Relaxed crystal structures

IrTe2 (P-3m1), relaxed in rev-vdW-DF2:
{"group": "P-3m1", "cell": {"a": 3.96, "c": 5.427}, "sites": [["Ir", "1a", 0, 0, 0], ["Te", "2d", "1/3", "2/3", 0.2542]]}

LaHg2 (P6/mmm), relaxed in rev-vdW-DF2:
{"group": "P6/mmm", "cell": {"a": 5.066, "c": 3.505}, "sites": [["La", "1a", 0, 0, 0], ["Hg", "2d", "1/3", "2/3", 0.5]]}

CaSi2 (P-3m1), relaxed in rev-vdW-DF2:
{"group": "P-3m1", "cell": {"a": 3.879, "c": 4.88}, "sites": [["Ca", "1a", 0, 0, 0], ["Si", "2d", "1/3", "2/3", 0.411]]}

Nb2C (P-3m1), relaxed in rev-vdW-DF2:
{"group": "P-3m1", "cell": {"a": 3.126, "c": 4.969}, "sites": [["Nb", "2d", "1/3", "2/3", 0.251], ["C", "1a", 0, 0, 0]]}

Ti2O (P-3m1), relaxed in rev-vdW-DF2:
{"group": "P-3m1", "cell": {"a": 2.959, "c": 4.776}, "sites": [["Ti", "2d", "1/3", "2/3", 0.2664], ["O", "1a", 0, 0, 0]]}

Nb2N (P-3m1), relaxed in rev-vdW-DF2:
{"group": "P-3m1", "cell": {"a": 3.127, "c": 4.832}, "sites": [["Nb", "2d", "1/3", "2/3", 0.2479], ["N", "1a", 0, 0, 0]]}

Sc2C (P-3m1), relaxed in rev-vdW-DF2:
{"group": "P-3m1", "cell": {"a": 3.303, "c": 5.619}, "sites": [["Sc", "2d", "1/3", "2/3", 0.2189], ["C", "1a", 0, 0, 0]]}

SrGe2 (P-3m1), relaxed in rev-vdW-DF2:
{"group": "P-3m1", "cell": {"a": 4.144, "c": 5.115}, "sites": [["Sr", "1a", 0, 0, 0], ["Ge", "2d", "1/3", "2/3", 0.4014]]}

BaSn2 (P-3m1), relaxed in rev-vdW-DF2:
{"group": "P-3m1", "cell": {"a": 4.724, "c": 5.486}, "sites": [["Ba", "1a", 0, 0, 0], ["Sn", "2d", "1/3", "2/3", 0.3933]]}
